Relaxed point defects in ZnAlSbTe (Pmn21)

Each is one defect in a periodic cell, named by the atoms that it adds and removes. Nearby atoms may have rearranged, and its site needn't be the most stable one. Unless it was free, the lattice is the bulk crystal's, which may come from another functional.

One Te vacancy (Al12Sb12Te11Zn12, charge +2), relaxed in r2SCAN+rVV10:
47
Lattice="0 8.6573 -6.1132 0 8.6573 6.1132 12.9944 0 0" pbc="T T T"
Te 2.203 9.685 -4.536
Te 6.498 9.699 -4.546
Te 10.79 9.682 -4.536
Al 2.221 11.918 -3.052
Al 6.495 11.94 -3.114
Al 10.774 11.914 -3.051
Zn 2.169 7.513 -2.986
Zn 6.499 7.514 -3.037
Zn 10.829 7.509 -2.985
Sb 0 3.249 -1.615
Sb 4.374 3.215 -1.557
Sb 8.623 3.215 -1.558
Sb 0.001 11.832 -1.611
Sb 4.368 11.863 -1.551
Sb 8.624 11.861 -1.554
Te 0.002 7.611 -1.492
Te 4.339 7.61 -1.488
Te 8.658 7.605 -1.488
Al 0.001 5.404 -0.053
Zn 4.36 1.177 0.02
Zn 8.634 1.176 0.018
Al 4.358 5.379 -0.045
Al 8.64 5.377 -0.043
Zn 0 9.776 0.001
Zn 4.356 9.799 0.01
Zn 8.635 9.796 0.005
Al 4.364 14.016 -0.044
Al 8.634 14.013 -0.044
Zn -0.001 1.596 0.327
Al 0.002 13.623 0.263
Sb 2.162 5.374 1.466
Sb 10.835 5.371 1.467
Sb 6.498 5.459 1.504
Te 2.159 9.754 1.541
Te 10.832 9.751 1.538
Sb 2.221 14.134 1.518
Sb 6.498 14.116 1.505
Sb 10.776 14.132 1.518
Te 6.497 9.694 1.561
Zn 2.639 7.512 2.746
Zn 10.358 7.511 2.744
Al 6.498 11.931 2.991
Zn 6.499 7.517 3.072
Al 2.22 11.947 3.06
Al 10.775 11.943 3.057
Te 4.358 7.617 4.661
Te 8.641 7.614 4.66

One Te vacancy (Al12Sb12Te11Zn12, charge -2), relaxed in r2SCAN+rVV10:
47
Lattice="0 8.6573 -6.1132 0 8.6573 6.1132 12.9944 0 0" pbc="T T T"
Te 2.039 9.629 -4.689
Te 6.506 9.74 -4.564
Te 10.871 9.75 -4.628
Al 2.144 11.807 -3.189
Zn 2.207 7.533 -3.095
Zn 10.904 7.542 -3.122
Al 10.905 11.965 -3.105
Zn 6.528 7.527 -3.047
Al 6.488 11.945 -3.048
Sb 12.977 3.159 -1.552
Sb 8.793 3.349 -1.562
Sb 4.288 11.858 -1.559
Sb 8.701 11.918 -1.581
Sb 4.322 3.217 -1.522
Te 0.037 7.574 -1.487
Te 4.354 7.628 -1.473
Te 8.729 7.625 -1.505
Sb 0.051 11.826 -1.54
Al 0.298 14.25 -0.376
Al 8.73 14.122 -0.062
Zn 8.678 1.207 -0.013
Al 0.001 5.335 0.014
Al 4.305 5.402 0.017
Zn 8.677 9.847 0.004
Al 4.368 14.034 0.002
Zn 4.273 1.099 0.052
Al 8.773 5.47 0.093
Zn 0.065 9.786 0.075
Zn 4.223 9.829 0.099
Sb 11.043 14.25 1.251
Sb 6.507 5.463 1.513
Sb 2.198 14.053 1.522
Sb 6.566 14.1 1.502
Sb 2.141 5.471 1.587
Te 6.492 9.762 1.582
Te 10.819 9.772 1.555
Sb 10.935 5.654 1.701
Te 2.124 9.541 1.727
Al 10.938 12.1 2.882
Al 2.152 11.863 3.014
Zn 6.407 7.54 3.087
Al 6.539 11.982 3.112
Zn 11.184 7.783 3.479
Zn 1.558 6.785 3.889
Te 4.225 7.565 4.625
Te 8.611 7.675 4.575
Zn 12.232 9.269 5.142

One Te vacancy (Al12Sb12Te11Zn12, charge +1, atomic moments summing to 0.3 μB), relaxed in r2SCAN+rVV10:
47
Lattice="0 8.6573 -6.1132 0 8.6573 6.1132 12.9944 0 0" pbc="T T T"
Te 2.2 9.664 -4.528
Te 6.499 9.682 -4.533
Te 10.793 9.665 -4.525
Al 6.494 11.918 -3.08
Zn 2.18 7.441 -3.023
Zn 10.82 7.436 -3.025
Zn 6.501 7.478 -3.012
Al 2.165 11.891 -3.035
Al 10.827 11.892 -3.032
Sb 0 3.244 -1.6
Sb 4.343 3.218 -1.567
Sb 8.656 3.219 -1.568
Te 0.002 7.616 -1.506
Te 4.329 7.599 -1.475
Te 8.671 7.596 -1.475
Sb -0.001 11.887 -1.525
Sb 4.342 11.868 -1.542
Sb 8.646 11.868 -1.545
Al 0.008 14.201 -0.184
Al 0 5.415 -0.055
Zn 4.352 1.18 0.023
Zn 8.644 1.178 0.018
Al 4.347 5.37 -0.027
Al 8.649 5.368 -0.026
Zn -0.001 9.793 0.005
Zn 4.338 9.8 0.022
Zn 8.654 9.799 0.02
Al 4.328 14.011 0.008
Al 8.673 14.01 0.004
Zn 12.993 1.536 0.302
Sb 10.882 14.101 1.448
Sb 2.152 5.365 1.486
Sb 6.497 5.432 1.513
Sb 10.843 5.362 1.486
Sb 2.12 14.1 1.456
Sb 6.502 14.095 1.509
Te 2.149 9.72 1.569
Te 6.496 9.688 1.572
Te 10.844 9.719 1.568
Zn 2.552 7.486 2.832
Zn 10.438 7.486 2.827
Al 6.499 11.925 3.019
Al 2.188 11.959 3.024
Al 10.81 11.963 3.019
Zn 6.494 7.497 3.078
Te 4.358 7.602 4.677
Te 8.635 7.601 4.673

One Te vacancy (Al12Sb12Te11Zn12, charge -3, atomic moments summing to 0.4 μB), loosely relaxed in r2SCAN+rVV10:
47
Lattice="0 8.6573 -6.1132 0 8.6573 6.1132 12.9944 0 0" pbc="T T T"
Te 2.078 9.681 -4.668
Te 10.945 9.705 -4.685
Te 6.519 9.741 -4.567
Al 2.13 11.868 -3.168
Zn 2.169 7.546 -3.102
Zn 10.882 7.535 -3.15
Al 10.897 11.887 -3.144
Zn 6.515 7.53 -3.037
Al 6.492 11.948 -3.049
Sb 8.759 3.311 -1.562
Sb 4.291 11.886 -1.56
Sb 8.706 11.901 -1.581
Sb 12.99 3.149 -1.549
Sb 4.287 3.265 -1.527
Te 0.009 7.579 -1.479
Te 4.329 7.63 -1.472
Te 8.717 7.627 -1.499
Sb 0.024 11.813 -1.543
Al 0.158 14.3 -0.501
Zn 4.291 1.134 0.028
Zn 8.729 1.179 0.008
Al 0.016 5.327 0.015
Zn 8.718 9.85 0.039
Al 4.328 14.073 -0.006
Al 8.71 14.097 -0.041
Al 4.242 5.425 0.065
Al 8.75 5.443 0.069
Zn 0.017 9.792 0.09
Zn 4.23 9.845 0.083
Sb 11.007 14.181 1.293
Sb 2.11 14.108 1.444
Sb 6.493 5.466 1.511
Sb 6.528 14.103 1.502
Te 10.823 9.682 1.628
Te 6.492 9.757 1.588
Sb 2.095 5.576 1.672
Sb 10.91 5.581 1.667
Te 2.133 9.605 1.701
Al 10.919 12.03 2.908
Al 2.127 11.94 2.978
Zn 6.443 7.533 3.114
Al 6.51 11.983 3.111
Zn 11.301 7.471 3.675
Zn 1.453 7.161 3.987
Te 4.246 7.601 4.611
Te 8.648 7.646 4.593
Zn 12.743 9.105 4.887

One Sb vacancy (Al12Sb11Te12Zn12, charge +3), relaxed in r2SCAN+rVV10:
47
Lattice="0 8.6573 -6.1132 0 8.6573 6.1132 12.9944 0 0" pbc="T T T"
Te 2.148 9.656 -4.563
Te 10.843 9.655 -4.563
Te 6.496 9.697 -4.537
Al 2.637 11.937 -3.429
Al 10.353 11.937 -3.429
Zn 6.498 7.497 -3.069
Al 6.491 11.925 -3.094
Zn 2.238 7.488 -2.995
Zn 10.754 7.483 -2.999
Sb 4.339 3.22 -1.555
Sb 8.652 3.217 -1.556
Sb 12.993 3.222 -1.583
Te 4.37 7.593 -1.496
Te 8.625 7.591 -1.495
Te 12.993 7.592 -1.548
Sb 4.349 11.864 -1.494
Sb 8.635 11.863 -1.499
Al 0 5.357 -0.068
Al 4.378 14.097 -0.07
Al 8.613 14.094 -0.072
Zn 4.366 1.161 0.012
Zn 8.628 1.159 0.012
Zn 12.992 1.196 -0.008
Al 4.362 5.382 -0.039
Al 8.631 5.378 -0.038
Zn 4.382 9.738 -0.004
Zn 8.61 9.74 -0.007
Al -0.001 14.522 0.33
Zn 0 9.246 0.423
Sb 6.496 5.444 1.519
Sb 2.146 5.522 1.473
Sb 10.849 5.52 1.475
Sb 2.254 14.083 1.508
Sb 6.496 14.092 1.495
Sb 10.738 14.077 1.506
Te 2.235 9.722 1.574
Te 6.496 9.712 1.564
Te 10.757 9.719 1.571
Zn 6.498 7.522 3.044
Al 6.496 11.936 3.026
Zn 2.24 7.53 3.114
Zn 10.752 7.53 3.114
Al 2.174 11.938 3.063
Al 10.818 11.933 3.063
Te 4.367 7.644 4.616
Te 8.627 7.643 4.617
Te 12.993 7.651 4.567

One Sb vacancy (Al12Sb11Te12Zn12, charge -3), loosely relaxed in r2SCAN+rVV10:
47
Lattice="0 8.6573 -6.1132 0 8.6573 6.1132 12.9944 0 0" pbc="T T T"
Te 6.49 9.681 -4.517
Te 2.152 9.81 -4.421
Te 10.84 9.804 -4.426
Zn 2.048 7.435 -3.178
Zn 10.95 7.431 -3.179
Al 6.495 11.928 -3.056
Zn 6.503 7.489 -2.906
Al 1.817 12.036 -2.461
Al 11.171 12.031 -2.462
Sb 4.286 3.211 -1.54
Sb 8.705 3.207 -1.539
Sb 12.993 3.223 -1.536
Te 0.004 7.646 -1.466
Te 4.246 7.552 -1.465
Te 8.755 7.557 -1.455
Zn 12.991 10.512 -1.46
Sb 4.345 11.873 -1.527
Sb 8.643 11.869 -1.524
Al 0.005 13.608 -0.75
Al -0.001 5.394 0.024
Al 4.313 14.012 0.043
Al 8.682 14.009 0.041
Zn 4.248 1.13 0.068
Zn 8.736 1.133 0.078
Zn 0 1.167 0.105
Al 4.253 5.343 0.07
Al 8.744 5.34 0.067
Zn 4.285 9.804 0.066
Zn 8.699 9.806 0.084
Sb 1.99 14.02 1.323
Sb 11.001 14.011 1.325
Te 2.051 9.751 1.448
Sb 6.499 5.438 1.513
Te 10.941 9.738 1.453
Te 6.487 9.684 1.608
Sb 6.5 14.119 1.568
Sb 2.102 5.338 1.672
Sb 10.892 5.329 1.677
Zn 2.09 7.597 2.994
Zn 10.892 7.587 3.003
Al 2.138 11.918 2.966
Al 10.854 11.909 2.966
Zn 6.496 7.491 3.142
Al 6.496 11.928 3.091
Te 4.29 7.59 4.641
Te 8.698 7.593 4.649
Te 12.992 7.644 4.654

One Sb vacancy (Al12Sb11Te12Zn12, charge +1), relaxed in r2SCAN+rVV10:
47
Lattice="0 8.6573 -6.1132 0 8.6573 6.1132 12.9944 0 0" pbc="T T T"
Te 6.5 9.709 -4.531
Te 2.105 9.831 -4.438
Te 10.886 9.845 -4.419
Zn 2.134 7.472 -3.195
Zn 10.848 7.481 -3.186
Al 6.502 11.956 -3.115
Zn 6.496 7.498 -3.003
Al 2.027 12.094 -2.933
Al 11.002 12.106 -2.896
Sb 4.312 3.237 -1.569
Sb 8.68 3.228 -1.569
Sb 12.992 3.169 -1.553
Te 12.99 7.542 -1.565
Te 4.269 7.559 -1.543
Te 8.718 7.556 -1.532
Sb 4.309 11.911 -1.544
Sb 8.694 11.917 -1.55
Al 12.973 13.713 -0.499
Zn 4.358 9.774 -0.076
Zn 8.634 9.781 -0.079
Al 12.987 5.344 -0.038
Al 4.325 5.371 0
Al 8.66 5.363 0.001
Al 4.333 14.059 0.002
Al 8.649 14.059 0.001
Zn 12.986 1.122 0.069
Zn 4.304 1.209 0.064
Zn 8.703 1.208 0.071
Zn 0 9.233 0.385
Sb 2.033 14.036 1.316
Sb 10.937 14.042 1.332
Sb 2.125 5.503 1.526
Sb 6.495 5.495 1.522
Sb 10.86 5.488 1.533
Te 6.496 9.708 1.524
Sb 6.493 14.112 1.525
Te 2.227 9.749 1.554
Te 10.766 9.744 1.552
Al 6.495 11.93 3.026
Al 2.138 11.999 3.016
Al 10.852 11.993 3.016
Zn 2.173 7.568 3.103
Zn 6.503 7.564 3.112
Zn 10.825 7.563 3.099
Te 0.003 7.585 4.62
Te 4.325 7.649 4.664
Te 8.677 7.652 4.669

One Sb vacancy (Al12Sb11Te12Zn12, charge -1), relaxed in r2SCAN+rVV10:
47
Lattice="0 8.6573 -6.1132 0 8.6573 6.1132 12.9944 0 0" pbc="T T T"
Te 2.208 9.592 -4.589
Te 6.52 9.673 -4.52
Te 10.944 10.005 -4.259
Zn 1.996 7.281 -3.239
Zn 10.867 7.617 -3.067
Al 6.571 11.93 -3.095
Zn 6.432 7.474 -2.93
Al 2.058 11.579 -2.79
Al 11.15 12.407 -2.523
Sb 4.26 3.209 -1.58
Sb 12.959 3.221 -1.553
Sb 4.425 11.79 -1.555
Sb 8.665 3.227 -1.535
Te 4.175 7.475 -1.476
Te 0.03 7.628 -1.477
Te 8.669 7.623 -1.462
Sb 8.696 11.957 -1.504
Zn 0.87 10.238 -0.957
Al 12.584 13.755 -0.478
Zn 4.364 1.114 -0.024
Al -0.001 5.375 0.029
Al 8.674 5.387 0.011
Zn 4.357 9.724 0.038
Al 4.237 13.963 -0.042
Al 8.576 14.106 0.039
Zn 12.951 1.179 0.098
Al 4.23 5.287 0.098
Zn 8.726 9.862 0.065
Zn 8.786 1.23 0.157
Sb 1.88 13.883 1.201
Te 10.999 9.855 1.387
Sb 6.485 5.457 1.519
Te 2.116 9.643 1.477
Sb 6.384 14.118 1.535
Sb 10.784 14.158 1.502
Sb 10.833 5.513 1.575
Te 6.528 9.688 1.586
Sb 2.056 5.197 1.727
Zn 10.855 7.725 2.951
Al 2.092 11.872 2.95
Al 10.803 11.944 2.991
Zn 2.066 7.436 3.073
Zn 6.54 7.517 3.136
Al 6.472 11.931 3.058
Te 4.302 7.559 4.599
Te 12.913 7.629 4.65
Te 8.718 7.691 4.676

One Sb vacancy (Al12Sb11Te12Zn12, charge +2, atomic moments summing to 0.2 μB), relaxed in r2SCAN+rVV10:
47
Lattice="0 8.6573 -6.1132 0 8.6573 6.1132 12.9944 0 0" pbc="T T T"
Te 2.139 9.714 -4.536
Te 6.496 9.704 -4.544
Te 10.845 9.715 -4.532
Al 2.369 11.977 -3.223
Al 10.64 11.977 -3.208
Zn 2.201 7.497 -3.061
Zn 6.496 7.505 -3.053
Zn 10.78 7.497 -3.058
Al 6.498 11.934 -3.107
Sb 4.331 3.225 -1.557
Sb 8.659 3.22 -1.56
Sb 12.993 3.218 -1.572
Te 12.989 7.591 -1.556
Te 4.334 7.586 -1.508
Te 8.653 7.584 -1.5
Sb 4.345 11.879 -1.516
Sb 8.65 11.879 -1.519
Al 12.992 5.37 -0.058
Zn 4.344 1.169 0.02
Zn 8.649 1.168 0.02
Zn 12.988 1.175 0.015
Al 4.348 5.375 -0.022
Al 8.644 5.369 -0.02
Zn 4.372 9.761 -0.022
Zn 8.62 9.764 -0.021
Al 4.354 14.071 -0.034
Al 8.633 14.07 -0.036
Al 12.985 14.14 -0.015
Zn 0.001 9.291 0.386
Sb 2.141 5.515 1.489
Sb 6.497 5.458 1.519
Sb 10.852 5.508 1.492
Sb 2.17 14.084 1.456
Sb 6.495 14.101 1.505
Sb 10.81 14.083 1.462
Te 2.229 9.738 1.57
Te 6.495 9.704 1.556
Te 10.765 9.737 1.566
Al 6.494 11.935 3.024
Al 2.165 11.967 3.047
Al 10.826 11.963 3.047
Zn 2.21 7.54 3.106
Zn 6.502 7.527 3.073
Zn 10.794 7.541 3.101
Te 0.004 7.641 4.593
Te 4.349 7.629 4.632
Te 8.654 7.63 4.631

One Sb vacancy (Al12Sb11Te12Zn12, charge -2, atomic moments summing to 0.4 μB), relaxed in r2SCAN+rVV10:
47
Lattice="0 8.6573 -6.1132 0 8.6573 6.1132 12.9944 0 0" pbc="T T T"
Te 2.22 9.63 -4.59
Te 6.529 9.665 -4.511
Te 10.879 9.889 -4.357
Zn 2.01 7.34 -3.179
Zn 10.897 7.555 -3.08
Al 6.588 11.915 -3.06
Zn 6.487 7.473 -2.915
Al 2.126 11.705 -2.866
Al 11.271 12.192 -2.374
Sb 4.275 3.207 -1.562
Sb 8.669 3.207 -1.517
Sb 12.974 3.246 -1.537
Te 4.221 7.513 -1.482
Te 0.014 7.721 -1.459
Zn 0.254 10.673 -1.493
Sb 4.431 11.807 -1.532
Sb 8.724 11.902 -1.493
Te 8.716 7.574 -1.418
Al 12.679 13.778 -0.45
Zn 4.373 1.102 -0.016
Al 0.005 5.426 0.013
Al 4.247 13.983 -0.013
Zn 8.775 1.153 0.108
Zn 12.941 1.186 0.089
Al 4.267 5.32 0.067
Al 8.744 5.335 0.082
Zn 4.274 9.743 0.073
Zn 8.691 9.827 0.099
Al 8.604 14.047 0.052
Sb 1.921 13.938 1.281
Te 2.017 9.706 1.431
Te 10.941 9.786 1.45
Sb 6.508 5.423 1.523
Sb 10.816 14.106 1.503
Te 6.477 9.677 1.605
Sb 6.413 14.111 1.55
Sb 2.106 5.299 1.668
Sb 10.912 5.377 1.68
Zn 2.076 7.549 3.023
Zn 10.856 7.64 2.983
Al 2.108 11.861 2.961
Al 10.81 11.907 3.01
Zn 6.526 7.485 3.129
Al 6.479 11.925 3.077
Te 4.303 7.558 4.599
Te 8.701 7.618 4.663
Te 12.945 7.649 4.657

One Sb vacancy (Al12Sb11Te12Zn12, charge -4, atomic moments summing to 0.4 μB), relaxed in r2SCAN+rVV10:
47
Lattice="0 8.6573 -6.1132 0 8.6573 6.1132 12.9944 0 0" pbc="T T T"
Te 6.494 9.71 -4.524
Te 2.132 9.801 -4.442
Te 10.865 9.807 -4.439
Zn 2.054 7.448 -3.171
Zn 10.949 7.457 -3.165
Zn 6.499 7.5 -2.973
Al 6.493 11.933 -2.983
Al 1.571 12.024 -2.532
Al 11.413 12.029 -2.53
Sb 4.221 11.879 -1.606
Sb 8.764 11.884 -1.603
Sb -0.001 3.21 -1.53
Sb 4.297 3.215 -1.534
Sb 8.697 3.214 -1.535
Te 4.269 7.578 -1.487
Te 8.729 7.58 -1.483
Te 0.008 7.68 -1.464
Zn 12.982 10.617 -1.021
Al 12.99 13.429 -0.663
Al 0.001 5.427 -0.019
Zn 4.27 9.848 0.041
Zn 8.717 9.852 0.044
Al 4.289 13.976 0.019
Al 8.704 13.979 0.023
Zn 0.001 1.105 0.059
Zn 4.243 1.133 0.076
Zn 8.748 1.136 0.083
Al 4.261 5.37 0.055
Al 8.736 5.369 0.053
Sb 1.998 14.022 1.355
Sb 10.992 14.028 1.36
Sb 6.5 5.425 1.523
Te 2.06 9.732 1.479
Te 10.93 9.731 1.48
Sb 6.496 14.1 1.528
Sb 2.107 5.342 1.623
Sb 10.889 5.345 1.623
Te 6.493 9.699 1.582
Zn 2.08 7.561 3.011
Zn 10.904 7.562 3.015
Al 2.142 11.916 2.979
Al 10.852 11.917 2.979
Zn 6.496 7.494 3.131
Al 6.496 11.93 3.082
Te 4.294 7.585 4.648
Te 8.696 7.588 4.652
Te 12.991 7.557 4.674

One Zn vacancy (Al12Sb12Te12Zn11, charge -2), relaxed in r2SCAN+rVV10:
47
Lattice="0 8.6573 -6.1132 0 8.6573 6.1132 12.9944 0 0" pbc="T T T"
Te 2.063 9.711 -4.624
Te 6.498 9.715 -4.563
Te 10.936 9.716 -4.628
Zn 2.171 7.582 -3.102
Zn 10.836 7.586 -3.108
Al 2.161 11.865 -3.131
Al 6.5 11.93 -3.069
Al 10.834 11.867 -3.131
Zn 6.499 7.521 -3.044
Sb 4.302 3.217 -1.573
Sb 8.692 3.219 -1.572
Sb 0 11.877 -1.57
Sb 4.317 11.891 -1.564
Sb 8.68 11.891 -1.561
Te 0.004 7.594 -1.503
Te 4.329 7.609 -1.491
Te 8.674 7.61 -1.497
Sb 12.993 2.997 -1.432
Al 0 5.289 -0.123
Al 0.004 14.101 -0.109
Al 4.314 5.374 -0.021
Al 8.684 5.377 -0.023
Zn 0.001 9.801 0.006
Zn 4.313 9.819 0.017
Zn 8.685 9.816 0.016
Al 4.311 14.056 -0.021
Al 8.687 14.056 -0.02
Zn 4.259 1.172 0.077
Zn 8.736 1.174 0.078
Sb 2.138 5.424 1.488
Sb 6.499 5.439 1.496
Sb 10.858 5.427 1.489
Sb 2.141 14.108 1.495
Sb 6.499 14.104 1.493
Sb 10.859 14.108 1.492
Te 2.164 9.703 1.574
Te 6.499 9.711 1.565
Te 10.833 9.706 1.574
Zn 2.062 7.468 3.093
Zn 6.499 7.501 3.088
Zn 10.936 7.47 3.096
Al 6.497 11.945 3.053
Al 2.06 11.959 3.065
Al 10.934 11.961 3.064
Te 4.313 7.621 4.615
Te 8.686 7.623 4.616
Te 0.004 7.727 4.7

One Zn vacancy (Al12Sb12Te12Zn11, charge -1, atomic moments summing to 0.5 μB), relaxed in r2SCAN+rVV10:
47
Lattice="0 8.6573 -6.1132 0 8.6573 6.1132 12.9944 0 0" pbc="T T T"
Te 2.038 9.745 -4.669
Te 10.96 9.751 -4.671
Te 6.499 9.709 -4.547
Zn 2.159 7.603 -3.13
Zn 10.839 7.608 -3.134
Al 2.171 11.858 -3.118
Al 6.5 11.934 -3.072
Al 10.827 11.862 -3.118
Zn 6.499 7.516 -3.045
Sb 0 3.251 -1.612
Sb 0.002 11.884 -1.575
Sb 4.323 11.874 -1.556
Sb 8.675 11.876 -1.557
Sb 4.349 3.199 -1.532
Sb 8.646 3.2 -1.534
Te 0.001 7.603 -1.517
Te 4.317 7.614 -1.518
Te 8.682 7.617 -1.52
Al 0.004 14.092 -0.1
Al 0.002 5.388 -0.007
Al 4.319 5.395 -0.032
Al 8.681 5.398 -0.036
Zn -0.001 9.813 -0.001
Zn 4.336 9.8 0.014
Zn 8.659 9.803 0.015
Al 4.318 14.033 -0.013
Al 8.679 14.034 -0.012
Zn 4.275 1.138 0.095
Zn 8.721 1.14 0.095
Sb 2.171 5.427 1.519
Sb 6.501 5.444 1.49
Sb 10.827 5.43 1.518
Sb 2.134 14.097 1.515
Sb 6.498 14.097 1.501
Sb 10.866 14.101 1.513
Te 2.169 9.665 1.558
Te 6.498 9.687 1.581
Te 10.825 9.668 1.558
Al 2.213 11.888 3.019
Al 6.497 11.932 3.035
Al 10.785 11.893 3.017
Zn 2.071 7.469 3.125
Zn 6.501 7.481 3.114
Zn 10.928 7.471 3.125
Te 4.313 7.605 4.637
Te 8.687 7.606 4.638
Te 0.002 7.74 4.715

One Al vacancy (Al11Sb12Te12Zn12, charge -3), loosely relaxed in r2SCAN+rVV10:
47
Lattice="0 8.6573 -6.1132 0 8.6573 6.1132 12.9944 0 0" pbc="T T T"
Te 2.144 9.726 -4.555
Te 10.85 9.729 -4.556
Te 6.496 9.701 -4.536
Al 6.496 11.948 -3.057
Al 2.157 12.033 -3.138
Al 10.834 12.04 -3.142
Zn 2.046 7.541 -3.017
Zn 6.494 7.493 -2.987
Zn 10.94 7.543 -3.025
Sb 4.298 3.24 -1.561
Sb 8.694 3.245 -1.558
Sb 4.308 11.875 -1.557
Sb 8.684 11.88 -1.559
Sb 12.991 11.888 -1.567
Te 4.303 7.575 -1.478
Te 8.689 7.583 -1.483
Sb 0.001 3.482 -1.427
Te 12.988 7.488 -1.428
Zn 0.002 1.263 -0.119
Zn 12.989 9.731 -0.115
Zn 4.302 1.166 0.017
Zn 8.691 1.169 0.018
Zn 4.291 9.79 0.014
Zn 8.695 9.795 0.014
Al 4.312 14.032 -0.004
Al 8.68 14.035 -0.005
Al 0 14.051 -0.035
Al 4.22 5.361 0.09
Al 8.775 5.37 0.088
Sb 1.905 5.41 1.337
Sb 11.09 5.423 1.337
Sb 6.498 5.428 1.481
Sb 2.155 14.09 1.529
Sb 6.496 14.095 1.513
Sb 10.837 14.092 1.523
Te 2.137 9.672 1.559
Te 6.494 9.707 1.568
Te 10.85 9.683 1.558
Zn 2.165 7.354 3.006
Zn 10.826 7.369 3.005
Zn 6.497 7.478 3.077
Al 2.05 11.887 3.069
Al 6.497 11.933 3.077
Al 10.943 11.896 3.072
Te 0 7.617 4.62
Te 4.325 7.595 4.628
Te 8.668 7.601 4.628

One Al vacancy (Al11Sb12Te12Zn12, charge -2, atomic moments summing to 0.5 μB), relaxed in r2SCAN+rVV10:
47
Lattice="0 8.6573 -6.1132 0 8.6573 6.1132 12.9944 0 0" pbc="T T T"
Te 2.156 9.68 -4.553
Te 6.491 9.692 -4.552
Te 10.842 9.703 -4.532
Al 10.812 12.024 -3.152
Al 6.486 11.933 -3.065
Al 2.127 11.963 -3.147
Zn 2.046 7.527 -2.979
Zn 6.51 7.508 -2.993
Zn 10.951 7.529 -2.975
Sb 4.342 3.21 -1.568
Sb 4.291 11.883 -1.572
Sb 8.673 11.873 -1.558
Sb 12.969 11.897 -1.58
Sb 8.677 3.242 -1.542
Te 4.317 7.596 -1.487
Te 8.693 7.598 -1.468
Te 0.012 7.506 -1.366
Sb 0.055 3.433 -1.345
Zn 12.993 1.195 -0.056
Zn 12.975 9.77 -0.091
Zn 4.302 1.123 -0.004
Zn 8.693 1.152 0.02
Al 4.295 5.359 0.005
Zn 4.295 9.804 0.019
Zn 8.719 9.81 0.036
Al 0.001 14.048 -0.032
Al 4.306 14.038 -0.014
Al 8.679 14.035 -0.012
Al 8.73 5.381 0.064
Sb 1.999 5.355 1.299
Sb 11.036 5.396 1.308
Sb 6.491 5.431 1.499
Sb 2.154 14.108 1.53
Sb 6.496 14.11 1.505
Sb 10.842 14.115 1.531
Te 2.126 9.733 1.563
Te 6.502 9.704 1.556
Te 10.87 9.742 1.614
Zn 2.077 7.416 2.931
Zn 10.817 7.375 2.96
Al 6.515 11.929 3.039
Zn 6.491 7.489 3.079
Al 2.102 11.939 3.097
Al 10.926 11.975 3.134
Te 4.269 7.57 4.565
Te 8.674 7.596 4.613
Te 12.971 7.607 4.597

One interstitial Te atom (Al12Sb12Te13Zn12, charge -2), loosely relaxed in r2SCAN+rVV10:
49
Lattice="0 8.6573 -6.1132 0 8.6573 6.1132 12.9944 0 0" pbc="T T T"
Te 6.411 9.776 -4.677
Te 2.102 9.604 -4.571
Te 10.788 9.57 -4.594
Zn 6.224 7.452 -3.418
Al 2.184 11.882 -3.199
Al 6.535 11.986 -3.18
Zn 2.038 7.367 -3.048
Zn 10.669 7.453 -3.049
Al 10.895 11.584 -2.931
Te 8.301 7.594 -1.89
Sb 4.058 3.221 -1.708
Sb 4.356 11.819 -1.683
Te 4.284 7.557 -1.614
Sb 0.127 11.835 -1.576
Sb 8.641 11.851 -1.57
Te 12.898 7.526 -1.484
Sb 8.605 3.458 -1.439
Sb 12.972 3.491 -1.22
Zn 8.387 9.727 -0.174
Zn 4.231 1.249 -0.056
Al 4.348 5.338 -0.128
Zn 0.388 9.732 -0.147
Zn 4.576 9.752 -0.122
Al 4.201 13.906 -0.074
Al 12.945 14.03 -0.065
Zn 12.942 1.2 -0.012
Zn 8.639 1.269 -0.04
Al 8.597 14.002 -0.008
Al 8.843 5.838 0.138
Al 0.004 5.547 0.334
Te 10.065 8.193 0.957
Sb 6.522 5.495 1.413
Te 2.53 9.55 1.449
Sb 6.367 13.923 1.39
Sb 2.064 13.957 1.493
Sb 10.777 14.093 1.47
Sb 2.311 5.492 1.566
Te 6.502 9.722 1.656
Sb 10.847 5.049 1.761
Te 12.281 10.363 2.098
Al 1.641 11.696 2.87
Zn 2.217 7.524 3.137
Zn 6.417 7.472 3.082
Al 6.408 11.941 3.149
Zn 10.699 7.172 3.257
Al 10.837 12.152 3.253
Te 12.961 7.605 4.604
Te 4.312 7.571 4.726
Te 8.547 7.601 4.713

One interstitial Te atom (Al12Sb12Te13Zn12, charge -1, atomic moments summing to 0.5 μB), loosely relaxed in r2SCAN+rVV10:
49
Lattice="0 8.6573 -6.1132 0 8.6573 6.1132 12.9944 0 0" pbc="T T T"
Te 2.097 9.634 -4.578
Te 10.796 9.567 -4.599
Te 6.438 9.737 -4.623
Zn 6.27 7.438 -3.321
Al 2.156 11.903 -3.185
Al 6.492 11.968 -3.158
Zn 2.058 7.42 -3.048
Zn 10.722 7.461 -3.027
Al 10.845 11.647 -3.015
Te 8.375 7.54 -1.801
Sb 4.315 11.829 -1.661
Sb 4.217 3.22 -1.589
Te 4.276 7.585 -1.582
Sb 0.056 11.873 -1.608
Sb 8.626 11.87 -1.595
Sb 8.6 3.329 -1.484
Te 12.934 7.589 -1.479
Sb 0.014 3.401 -1.363
Zn 8.376 9.773 -0.164
Al 4.343 5.392 -0.08
Zn 0.322 9.837 -0.099
Zn 4.48 9.778 -0.082
Al 4.226 13.944 -0.088
Zn 4.26 1.184 0.001
Zn 8.635 1.194 -0.011
Zn 12.946 1.163 -0.037
Al 8.751 5.593 0.027
Al 8.591 14.001 -0.011
Al 12.95 14.006 -0.03
Al 0.041 5.501 0.186
Te 10.129 8.332 0.952
Sb 6.51 5.478 1.442
Sb 6.375 13.954 1.406
Te 2.434 9.628 1.522
Sb 2.104 14.014 1.489
Sb 10.77 14.115 1.468
Sb 10.855 5.098 1.618
Sb 2.267 5.499 1.553
Te 6.463 9.706 1.62
Te 12.04 10.195 2.146
Al 2.007 11.833 2.997
Zn 2.169 7.526 3.14
Zn 6.433 7.481 3.073
Al 6.438 11.922 3.086
Zn 10.684 7.138 3.225
Al 10.811 12.161 3.207
Te 12.943 7.561 4.622
Te 4.308 7.588 4.685
Te 8.552 7.583 4.69
